Relaxed point defects in MgZrO3 (R3c)

Each is one defect in a periodic cell, named by the atoms that it adds and removes. Nearby atoms may have rearranged, and its site needn't be the most stable one. Unless it was free, the lattice is the bulk crystal's, which may come from another functional.

Sc in place of one Zr atom (Mg38O114ScZr37, charge -1), relaxed in r2SCAN:
190
Lattice="7.932 10.6856 4.7455 13.22 -1.5265 -4.7455 -5.288 12.2121 -4.7455" pbc="T T T"
Mg 7.932 10.685 -9.431
O 8.725 9.288 -7.996
O 6.325 10.697 -7.996
O 8.745 12.071 -7.996
Mg 5.327 9.175 -7.104
Mg 10.542 9.181 -7.102
Mg 7.929 13.697 -7.102
Zr 10.577 6.107 -6.473
Zr 2.645 10.684 -6.473
Sc 7.932 10.685 -6.472
Zr 10.574 15.265 -6.473
O 12.428 3.195 -5.61
O 9.524 4.582 -5.613
O 7.128 5.956 -5.613
O 12.421 5.954 -5.611
O 4.481 7.773 -5.616
O 9.78 7.761 -5.603
O 1.589 9.164 -5.612
O 6.851 9.155 -5.597
O 12.18 9.153 -5.616
O -0.803 10.537 -5.61
O 4.474 10.549 -5.601
O 9.797 10.516 -5.596
O 1.85 12.358 -5.612
O 7.146 12.386 -5.597
O 12.429 12.354 -5.613
O 4.238 13.746 -5.613
O 9.54 13.748 -5.603
O 7.135 15.131 -5.615
O 12.421 15.116 -5.612
O 9.785 16.939 -5.611
O 12.171 18.324 -5.61
Mg 7.922 7.651 -4.755
Mg 5.308 12.212 -4.755
Mg 10.565 12.195 -4.755
Mg 10.574 3.05 -4.743
Mg 2.643 7.638 -4.737
Mg 13.215 7.629 -4.737
Mg -0.002 12.215 -4.743
Mg 7.937 16.79 -4.737
Mg 13.223 16.791 -4.743
Zr 10.584 -0.011 -4.088
Zr 7.933 4.584 -4.1
Zr 13.223 4.575 -4.098
Zr -0.006 9.158 -4.098
Zr 5.319 9.162 -4.118
Zr 10.558 9.185 -4.117
Zr -2.657 13.737 -4.088
Zr 2.647 13.735 -4.1
Zr 7.918 13.711 -4.117
Zr 13.215 13.737 -4.1
Zr 10.578 18.324 -4.098
Zr 15.869 18.33 -4.088
O 8.726 -0.148 -3.238
O 6.083 1.671 -3.241
O 11.367 1.68 -3.243
O 14.267 3.05 -3.235
O 3.696 3.058 -3.24
O 8.981 3.06 -3.239
O 6.089 4.432 -3.24
O 11.376 4.437 -3.244
O 3.437 6.247 -3.236
O 14.015 6.247 -3.236
O 8.726 6.251 -3.238
O 1.047 7.637 -3.236
O 6.339 7.628 -3.228
O 11.629 7.643 -3.238
O -1.848 9.017 -3.235
O 3.448 9.004 -3.238
O 8.729 9.008 -3.223
O 14.023 9.012 -3.236
O 0.798 10.827 -3.244
O 6.081 10.834 -3.223
O 11.376 10.835 -3.228
O 16.656 10.83 -3.241
O -1.585 12.214 -3.242
O 3.695 12.216 -3.237
O 8.987 12.215 -3.223
O 14.269 12.216 -3.24
O 0.804 13.59 -3.239
O 6.08 13.593 -3.228
O 11.375 13.59 -3.237
O 16.663 13.591 -3.241
O -1.847 15.414 -3.238
O 3.438 15.408 -3.24
O 8.718 15.409 -3.238
O 14.011 15.406 -3.24
O 1.05 16.794 -3.241
O 6.335 16.798 -3.236
O 11.621 16.793 -3.244
O 16.917 16.79 -3.238
O 3.444 18.168 -3.24
O 8.734 18.173 -3.236
O 14.014 18.163 -3.243
O 11.378 19.99 -3.235
Mg 7.933 1.528 -2.37
Mg 0.001 6.103 -2.365
Mg 5.288 6.105 -2.366
Mg 10.578 6.112 -2.373
Mg 15.866 6.108 -2.365
Mg 2.648 10.68 -2.373
Mg 7.932 10.686 -2.367
Mg 13.221 10.686 -2.366
Mg 0 15.263 -2.37
Mg 5.287 15.265 -2.366
Mg 10.569 15.264 -2.373
Mg 15.862 15.265 -2.37
Mg 7.929 19.845 -2.365
Zr 0.002 3.047 -1.721
Zr 5.288 3.051 -1.727
Zr 10.585 3.054 -1.729
Zr 2.648 7.637 -1.732
Zr 7.931 7.633 -1.728
Zr 13.214 7.634 -1.732
Zr 18.512 7.637 -1.721
Zr -0.004 12.204 -1.729
Zr 5.288 12.213 -1.727
Zr 10.576 12.211 -1.727
Zr 15.865 12.214 -1.727
Zr 2.642 16.792 -1.727
Zr 7.933 16.785 -1.732
Zr 13.215 16.799 -1.729
Zr 5.282 21.372 -1.721
O 1.848 0.144 -0.866
O 4.242 1.531 -0.874
O 1.849 2.91 -0.871
O 7.132 2.905 -0.867
O 4.497 4.723 -0.866
O 9.784 4.725 -0.867
O 1.597 6.11 -0.866
O 6.881 6.106 -0.863
O 12.172 6.11 -0.864
O 4.488 7.484 -0.862
O 9.777 7.484 -0.864
O 15.062 7.488 -0.865
O 1.849 9.301 -0.864
O 7.139 9.302 -0.859
O 12.426 9.304 -0.862
O 17.707 9.305 -0.871
O 4.236 10.689 -0.864
O 9.526 10.69 -0.859
O 14.812 10.692 -0.865
O 20.103 10.687 -0.866
O 1.843 12.062 -0.867
O 7.131 12.064 -0.858
O 12.423 12.066 -0.862
O 17.705 12.068 -0.873
O 4.491 13.884 -0.862
O 9.782 13.884 -0.864
O 15.07 13.883 -0.867
O 1.593 15.268 -0.867
O 6.881 15.268 -0.862
O 12.168 15.27 -0.867
O 4.486 16.641 -0.865
O 9.774 16.645 -0.864
O 1.848 18.458 -0.874
O 7.136 18.459 -0.866
O 4.239 19.841 -0.872
O 1.845 21.225 -0.866
Mg 2.647 4.578 0.005
Mg 7.934 4.577 0.003
Mg 5.287 9.16 0.008
Mg 10.575 9.158 0.008
Mg 15.863 9.163 0.005
Mg 2.641 13.738 0.003
Mg 7.933 13.739 0.008
Mg 13.221 13.742 0.003
Mg 5.285 18.316 0.005
Zr 5.289 6.107 0.647
Zr 10.575 6.106 0.644
Zr 2.644 10.686 0.644
Zr 13.218 10.686 0.647
Zr 5.288 15.263 0.647
Zr 10.576 15.264 0.644
Zr 7.932 10.686 0.65
O 3.444 5.962 1.503
O 6.082 7.777 1.509
O 11.369 7.775 1.507
O 3.693 9.165 1.507
O 8.981 9.161 1.509
O 14.266 9.161 1.503
O 6.087 10.54 1.509
O 11.375 10.538 1.51
O 8.728 12.356 1.509
O 6.338 13.742 1.51
O 8.734 15.117 1.508
O 6.085 16.933 1.503
Mg 7.932 7.63 2.381
Mg 5.285 12.213 2.382
Mg 10.578 12.214 2.382

Sc in place of one Zr atom (Mg38O114ScZr37, charge +1), loosely relaxed in r2SCAN:
190
Lattice="7.932 10.6856 4.7455 13.22 -1.5265 -4.7455 -5.288 12.2121 -4.7455" pbc="T T T"
O 8.662 9.308 -8.021
O 6.338 10.715 -8.015
O 9.159 11.933 -7.449
Mg 10.523 9.209 -7.226
Mg 5.265 9.135 -7.117
Mg 7.942 13.779 -6.966
Zr 10.579 6.153 -6.473
Sc 7.667 10.643 -6.475
Zr 2.652 10.684 -6.476
Zr 10.6 15.307 -6.47
O 9.706 11.151 -6.27
O 12.439 3.207 -5.605
O 9.544 4.625 -5.603
O 7.139 5.963 -5.608
O 12.406 5.984 -5.594
O 4.462 7.766 -5.612
O 9.775 7.926 -5.637
O 6.814 9.095 -5.597
O 1.594 9.17 -5.61
O 12.077 9.239 -5.597
O -0.79 10.533 -5.623
O 4.496 10.543 -5.621
O 1.872 12.36 -5.617
O 7.115 12.404 -5.585
O 12.442 12.377 -5.626
O 4.235 13.746 -5.61
O 7.114 15.142 -5.578
O 12.437 15.13 -5.605
O 9.782 16.966 -5.614
O 12.167 18.321 -5.618
O 9.525 13.873 -5.541
Mg 13.246 7.633 -4.751
Mg 7.921 7.655 -4.752
Mg 0.063 12.169 -4.758
Mg 10.592 12.344 -4.76
Mg 10.592 3.08 -4.742
Mg 2.636 7.632 -4.737
Mg 5.285 12.22 -4.732
Mg 7.938 16.791 -4.72
Mg 13.226 16.802 -4.736
Zr -2.449 13.755 -4.173
Zr 10.575 0.036 -4.101
Zr 7.954 4.596 -4.107
Zr 13.228 4.574 -4.084
Zr 0.004 9.155 -4.099
Zr 5.288 9.159 -4.099
Zr 7.9 13.733 -4.07
Zr 2.658 13.75 -4.097
Zr 13.247 13.755 -4.093
Zr 10.583 18.315 -4.09
Zr 15.851 18.309 -4.088
Zr 10.644 9.04 -4.006
O 6.089 1.676 -3.261
O 8.999 3.057 -3.252
O 8.757 6.279 -3.259
O 13.988 9.004 -3.261
O 8.744 9.051 -3.287
O 11.328 10.829 -3.328
O -1.516 12.182 -3.313
O 8.998 12.201 -3.279
O 8.737 -0.14 -3.244
O 11.424 1.666 -3.222
O 14.274 3.033 -3.225
O 3.7 3.058 -3.237
O 6.1 4.445 -3.246
O 11.387 4.428 -3.229
O 3.437 6.248 -3.231
O 14.015 6.254 -3.225
O 1.043 7.631 -3.233
O 6.347 7.64 -3.227
O 11.632 7.572 -3.216
O -1.85 9.034 -3.238
O 3.432 9.003 -3.239
O 0.81 10.818 -3.228
O 6.073 10.834 -3.231
O 16.655 10.831 -3.236
O 3.691 12.224 -3.23
O 14.278 12.22 -3.236
O 0.804 13.602 -3.246
O 6.064 13.605 -3.204
O 11.392 13.594 -3.243
O 16.67 13.596 -3.225
O -1.808 15.433 -3.245
O 3.445 15.418 -3.234
O 8.708 15.418 -3.209
O 14.028 15.417 -3.229
O 1.064 16.807 -3.242
O 6.333 16.811 -3.216
O 11.627 16.792 -3.239
O 16.922 16.809 -3.217
O 3.449 18.184 -3.236
O 8.738 18.178 -3.235
O 14 18.164 -3.241
O 11.374 19.999 -3.246
Mg 7.938 1.527 -2.372
Mg -0.004 6.112 -2.353
Mg 5.288 6.121 -2.371
Mg 15.871 6.118 -2.373
Mg 2.651 10.683 -2.37
Mg 7.931 10.693 -2.384
Mg 13.213 10.692 -2.393
Mg 0.028 15.287 -2.354
Mg 10.572 15.267 -2.375
Mg 15.875 15.271 -2.358
Mg 7.935 19.851 -2.367
Mg 10.575 6.067 -2.326
Mg 5.286 15.277 -2.342
Zr 5.329 3.093 -1.763
Zr 10.578 3.049 -1.721
Zr 0.002 3.058 -1.718
Zr 2.647 7.636 -1.728
Zr 7.933 7.635 -1.735
Zr 13.258 7.624 -1.693
Zr 18.494 7.634 -1.742
Zr 0.008 12.23 -1.741
Zr 5.284 12.219 -1.715
Zr 10.569 12.215 -1.743
Zr 15.872 12.214 -1.726
Zr 2.655 16.803 -1.724
Zr 7.933 16.793 -1.717
Zr 13.22 16.796 -1.715
Zr 5.295 21.373 -1.724
O 4.296 1.516 -0.889
O 7.146 2.917 -0.876
O 4.5 4.724 -0.873
O 9.788 4.728 -0.864
O 1.589 6.117 -0.853
O 6.894 6.117 -0.871
O 4.493 7.486 -0.872
O 9.781 7.495 -0.878
O 15.091 7.505 -0.865
O 1.845 9.31 -0.87
O 7.148 9.31 -0.878
O 12.415 9.305 -0.896
O 17.739 9.321 -0.873
O 4.227 10.692 -0.861
O 9.532 10.69 -0.878
O 14.82 10.686 -0.874
O 1.835 12.069 -0.862
O 7.142 12.074 -0.873
O 12.417 12.053 -0.898
O 17.735 12.075 -0.87
O 9.781 13.872 -0.87
O 15.09 13.889 -0.86
O 1.606 15.277 -0.863
O 12.172 15.262 -0.868
O 9.778 16.637 -0.857
O 1.852 18.458 -0.867
O 7.14 18.469 -0.857
O 4.241 19.862 -0.86
O 1.856 0.159 -0.814
O 1.845 2.877 -0.807
O 12.182 6.117 -0.848
O 20.172 10.686 -0.8
O 4.502 13.889 -0.839
O 6.883 15.282 -0.834
O 4.492 16.65 -0.845
Mg 2.65 4.595 0.011
Mg 7.942 4.589 0.012
Mg 5.29 9.164 -0.008
Mg 10.577 9.164 0.009
Mg 15.886 9.173 0.008
Mg 2.651 13.746 0.009
Mg 7.934 13.743 0.015
Mg 13.226 13.733 -0.02
Mg 5.29 18.33 0.007
Mg 2.621 22.787 -0.036
Zr 5.295 6.11 0.641
Zr 2.638 10.694 0.643
Zr 7.933 10.69 0.635
Zr 13.225 10.685 0.631
Zr 10.584 15.272 0.644
Zr 10.582 6.114 0.657
Zr 5.293 15.276 0.667
O 3.442 5.979 1.493
O 6.079 7.786 1.489
O 11.37 7.789 1.509
O 3.691 9.171 1.501
O 8.987 9.181 1.516
O 14.272 9.17 1.498
O 6.095 10.548 1.503
O 11.381 10.545 1.508
O 8.725 12.358 1.516
O 6.346 13.744 1.534
O 8.749 15.114 1.526
O 6.071 16.96 1.538
Mg 10.575 12.215 2.339
Mg 7.927 7.642 2.377
Mg 5.287 12.21 2.373
O 7.114 8.976 3.851

Ti in place of one Zr atom (Mg16O48TiZr15, charge +4), loosely relaxed in r2SCAN:
80
Lattice="-5.288 -9.1591 0 -10.576 0 0 -5.288 -3.053 -9.491" pbc="T T T"
Mg -13.199 -7.616 -9.47
Zr -18.425 -10.66 -8.897
Zr -13.213 -10.67 -8.856
Zr -10.571 -6.054 -8.883
Zr -15.881 -6.163 -8.847
O -15.054 -10.836 -7.988
O -17.704 -8.984 -7.979
O -14.791 -7.644 -7.983
O -9.455 -7.532 -7.989
O -12.378 -6.315 -7.972
O -15.006 -4.431 -8.003
O -9.781 -4.395 -7.989
O -12.179 -3.054 -8.002
O -6.768 -3.024 -7.977
O -9.75 -10.785 -7.933
O -12.383 -9.07 -7.924
O -7.077 -6.181 -7.877
Mg -10.504 -9.006 -7.212
Mg -15.848 -9.164 -7.116
Mg -13.129 -4.659 -7.132
Mg -7.97 -4.51 -7.14
Ti -4.91 -3.067 -6.858
Zr -13.241 -7.675 -6.461
Zr -7.891 -7.639 -6.463
Zr -10.616 -3.022 -6.485
O -14.047 -3.189 -5.731
O -16.699 -10.512 -5.628
O -14.274 -9.202 -5.602
O -9.082 -9.168 -5.633
O -11.379 -7.907 -5.587
O -16.631 -7.742 -5.607
O -14.013 -5.962 -5.627
O -8.634 -5.912 -5.581
O -11.641 -4.587 -5.63
O -8.806 -3.248 -5.557
O -6.261 -3.978 -5.499
O -6.272 -2.544 -5.481
Mg -7.981 -10.686 -4.777
Mg -10.601 -6.1 -4.778
Mg -8.06 -1.578 -4.651
Mg -15.773 -6.183 -4.65
Zr -15.91 -9.17 -4.102
Zr -13.19 -4.591 -4.112
Zr -10.483 -9.024 -3.99
Zr -8.073 -4.586 -4.004
O -12.385 -9.384 -3.315
O -7.181 -9.282 -3.263
O -12.167 -6.12 -3.253
O -6.854 -6.054 -3.297
O -4.495 -4.728 -3.289
O -12.45 -2.892 -3.282
O -4.265 -1.526 -3.297
O -15.074 -7.505 -3.226
O -9.722 -7.398 -3.219
O -9.868 -4.702 -3.197
O -7.199 -2.934 -3.155
O -9.555 -1.508 -3.2
Mg -13.225 -7.659 -2.421
Mg -10.623 -3.013 -2.362
Mg -5.295 -3.046 -2.414
Mg -7.882 -7.594 -2.35
Zr -2.676 -1.516 -1.761
Zr -10.591 -6.073 -1.681
Zr -5.265 -6.076 -1.72
Zr -7.928 -1.511 -1.681
O -14.015 -8.977 -0.875
O -8.709 -9 -0.877
O -11.617 -7.646 -0.892
O -6.342 -7.59 -0.89
O -14.014 -6.235 -0.855
O -8.727 -6.226 -0.85
O -6.078 -4.424 -0.864
O -8.993 -3.037 -0.853
O -3.707 -3.041 -0.903
O -11.403 -1.676 -0.861
O -6.073 -1.645 -0.872
O -11.398 -4.41 -0.828
Mg -15.891 -9.142 -0.171
Mg -10.54 -9.148 -0.001
Mg -2.676 -4.551 -0.003

Ti in place of one Zr atom (Mg16O48TiZr15, charge -2, atomic moments summing to 1.7 μB), loosely relaxed in r2SCAN:
80
Lattice="-5.288 -9.1591 0 -10.576 0 0 -5.288 -3.053 -9.491" pbc="T T T"
Mg -18.493 -7.638 -9.49
Mg -13.229 -7.638 -9.487
Mg -5.279 -3.057 -9.415
Zr -18.518 -10.686 -8.838
Zr -13.206 -10.696 -8.842
Zr -15.86 -6.094 -8.839
Zr -10.576 -6.11 -8.831
O -15.065 -10.837 -7.988
O -9.744 -10.838 -8.011
O -17.705 -9.005 -7.989
O -12.421 -9.012 -7.991
O -14.809 -7.637 -7.986
O -9.541 -7.646 -7.982
O -7.146 -6.26 -7.996
O -12.424 -6.24 -7.979
O -15.057 -4.473 -8.026
O -9.767 -4.444 -7.98
O -12.165 -3.055 -7.992
O -6.9 -3.037 -8.012
Mg -15.862 -9.16 -7.12
Mg -10.578 -9.245 -7.089
Mg -7.869 -4.55 -7.096
Mg -13.278 -4.543 -7.095
Zr -13.204 -7.629 -6.476
Zr -7.949 -7.623 -6.477
Zr -10.582 -3.068 -6.479
Ti -5.285 -3.052 -6.495
O -16.656 -10.543 -5.612
O -11.38 -10.472 -5.565
O -14.273 -9.153 -5.613
O -8.965 -9.152 -5.608
O -16.67 -7.784 -5.614
O -11.375 -7.757 -5.611
O -14.023 -5.984 -5.609
O -8.751 -5.97 -5.617
O -11.615 -4.585 -5.617
O -6.405 -4.618 -5.589
O -13.973 -3.23 -5.59
O -8.752 -3.184 -5.6
Mg -5.3 -6.079 -4.768
Mg -7.908 -1.53 -4.756
Mg -2.665 -1.544 -4.765
Mg -10.577 -6.104 -4.716
Zr -15.866 -9.158 -4.103
Zr -10.604 -9.205 -4.128
Zr -7.879 -4.575 -4.129
Zr -13.247 -4.532 -4.136
O -9.776 -4.73 -3.252
O -12.446 -9.3 -3.216
O -7.128 -9.3 -3.235
O -15.066 -7.495 -3.233
O -9.784 -7.49 -3.242
O -12.174 -6.095 -3.244
O -6.88 -6.126 -3.218
O -4.507 -4.734 -3.227
O -12.408 -2.893 -3.221
O -7.137 -2.894 -3.22
O -9.535 -1.52 -3.23
O -4.223 -1.532 -3.221
Mg -13.208 -7.616 -2.363
Mg -7.952 -7.634 -2.362
Mg -10.563 -3.072 -2.366
Mg -5.289 -3.052 -2.363
Zr -10.573 -6.108 -1.759
Zr -5.297 -6.114 -1.728
Zr -7.937 -1.518 -1.722
Zr -2.633 -1.524 -1.725
O -14.018 -9.009 -0.864
O -8.731 -9.02 -0.869
O -11.621 -7.628 -0.877
O -6.333 -7.636 -0.86
O -8.733 -6.254 -0.872
O -14.021 -6.248 -0.87
O -11.37 -4.439 -0.883
O -6.083 -4.438 -0.856
O -8.979 -3.058 -0.876
O -3.693 -3.051 -0.859
O -11.372 -1.669 -0.861
O -6.092 -1.675 -0.851
Mg -10.575 -9.15 0.001

Ti in place of one Zr atom (Mg16O48TiZr15, charge -1, atomic moments summing to 0.9 μB), loosely relaxed in r2SCAN:
80
Lattice="-5.288 -9.1591 0 -10.576 0 0 -5.288 -3.053 -9.491" pbc="T T T"
Mg -15.869 -12.204 -9.487
Mg -13.226 -7.632 -9.488
Mg -5.28 -3.054 -9.405
Zr -18.523 -10.682 -8.833
Zr -13.207 -10.693 -8.826
Zr -15.867 -6.094 -8.834
Zr -10.576 -6.103 -8.833
O -15.068 -10.832 -7.983
O -9.75 -10.838 -7.973
O -17.712 -9.002 -7.989
O -12.423 -9.012 -7.98
O -14.813 -7.635 -7.987
O -9.539 -7.637 -7.978
O -12.426 -6.243 -7.979
O -7.147 -6.248 -7.992
O -15.092 -4.469 -7.975
O -9.767 -4.436 -7.975
O -12.175 -3.051 -7.986
O -6.854 -3.009 -7.947
Mg -15.87 -9.156 -7.117
Mg -10.576 -9.221 -7.092
Mg -13.274 -4.558 -7.11
Mg -7.871 -4.544 -7.088
Zr -13.217 -7.633 -6.476
Zr -7.944 -7.62 -6.476
Zr -10.584 -3.056 -6.477
Ti -5.253 -3.035 -6.503
O -16.674 -10.542 -5.615
O -11.353 -10.531 -5.583
O -14.273 -9.155 -5.611
O -8.973 -9.141 -5.604
O -16.669 -7.772 -5.615
O -11.385 -7.767 -5.604
O -14.017 -5.974 -5.605
O -8.737 -5.961 -5.611
O -11.647 -4.566 -5.612
O -6.373 -4.547 -5.597
O -14.091 -3.206 -5.623
O -8.763 -3.186 -5.595
Mg -5.306 -6.067 -4.774
Mg -7.909 -1.537 -4.759
Mg -2.676 -1.538 -4.759
Mg -10.577 -6.101 -4.728
Zr -15.869 -9.154 -4.104
Zr -10.603 -9.196 -4.129
Zr -13.249 -4.569 -4.116
Zr -7.893 -4.563 -4.123
O -12.438 -9.3 -3.227
O -7.133 -9.302 -3.232
O -15.074 -7.492 -3.232
O -9.801 -7.496 -3.238
O -12.189 -6.086 -3.239
O -6.887 -6.109 -3.231
O -9.774 -4.732 -3.247
O -4.496 -4.731 -3.224
O -12.436 -2.905 -3.248
O -7.15 -2.897 -3.214
O -9.541 -1.517 -3.23
O -4.235 -1.513 -3.218
Mg -13.22 -7.624 -2.362
Mg -7.951 -7.632 -2.369
Mg -10.578 -3.064 -2.373
Mg -5.293 -3.048 -2.371
Zr -10.572 -6.105 -1.739
Zr -5.3 -6.113 -1.728
Zr -7.942 -1.519 -1.724
Zr -2.641 -1.523 -1.728
O -14.021 -9.012 -0.855
O -8.723 -9.017 -0.852
O -11.629 -7.624 -0.87
O -6.338 -7.633 -0.851
O -14.028 -6.253 -0.864
O -8.734 -6.256 -0.863
O -11.377 -4.436 -0.879
O -6.083 -4.436 -0.859
O -8.988 -3.049 -0.865
O -3.698 -3.045 -0.861
O -11.38 -1.668 -0.857
O -6.094 -1.671 -0.856
Mg -13.217 -4.58 0

Ti in place of one Zr atom (Mg16O48TiZr15, charge +3, atomic moments summing to 0.9 μB), loosely relaxed in r2SCAN:
80
Lattice="-5.288 -9.1591 0 -10.576 0 0 -5.288 -3.053 -9.491" pbc="T T T"
Mg -13.193 -7.614 -9.474
Mg -7.968 -7.609 -9.486
Mg -10.541 -3.056 -9.486
Zr -18.414 -10.663 -8.909
Zr -13.215 -10.674 -8.851
Zr -15.88 -6.164 -8.859
Zr -10.564 -6.06 -8.883
O -15.056 -10.829 -7.989
O -17.706 -8.984 -7.986
O -14.793 -7.645 -7.981
O -9.454 -7.537 -7.988
O -12.378 -6.317 -7.97
O -14.989 -4.431 -8.016
O -9.789 -4.399 -7.992
O -12.176 -3.053 -8.005
O -6.764 -3.016 -7.971
O -9.746 -10.781 -7.944
O -12.383 -9.071 -7.922
O -7.069 -6.167 -7.863
Mg -10.501 -8.998 -7.212
Mg -15.856 -9.163 -7.108
Mg -13.116 -4.66 -7.127
Mg -7.986 -4.497 -7.14
Ti -4.885 -3.065 -6.9
Zr -13.242 -7.679 -6.458
Zr -7.893 -7.614 -6.459
Zr -10.607 -3.02 -6.482
O -14.055 -3.183 -5.739
O -16.7 -10.514 -5.628
O -14.271 -9.204 -5.601
O -9.084 -9.166 -5.634
O -11.375 -7.895 -5.59
O -16.635 -7.748 -5.608
O -14.013 -5.967 -5.627
O -8.642 -5.913 -5.574
O -11.644 -4.581 -5.629
O -8.807 -3.242 -5.555
O -6.264 -3.927 -5.522
O -6.261 -2.539 -5.515
Mg -7.982 -10.681 -4.776
Mg -10.596 -6.092 -4.782
Mg -15.76 -6.203 -4.637
Mg -8.081 -1.585 -4.625
Zr -15.91 -9.174 -4.097
Zr -13.198 -4.597 -4.105
Zr -10.491 -9.024 -3.993
Zr -8.069 -4.585 -3.985
O -12.38 -9.371 -3.31
O -7.184 -9.284 -3.266
O -12.161 -6.122 -3.25
O -6.847 -6.054 -3.297
O -4.487 -4.736 -3.283
O -12.461 -2.894 -3.28
O -4.277 -1.528 -3.298
O -15.074 -7.515 -3.227
O -9.722 -7.4 -3.217
O -9.869 -4.698 -3.188
O -7.221 -2.937 -3.161
O -9.564 -1.501 -3.194
Mg -13.227 -7.666 -2.419
Mg -7.875 -7.593 -2.354
Mg -5.311 -3.055 -2.414
Mg -10.63 -3.003 -2.356
Zr -2.678 -1.518 -1.756
Zr -10.581 -6.071 -1.68
Zr -5.26 -6.07 -1.721
Zr -7.932 -1.531 -1.686
O -14.012 -8.987 -0.872
O -8.711 -8.996 -0.875
O -11.607 -7.649 -0.894
O -6.344 -7.586 -0.891
O -14.004 -6.243 -0.861
O -8.722 -6.227 -0.854
O -6.07 -4.43 -0.862
O -3.7 -3.043 -0.894
O -11.415 -1.686 -0.864
O -6.077 -1.656 -0.874
O -11.4 -4.416 -0.825
O -8.996 -3.038 -0.834
Mg -15.901 -9.149 -0.183
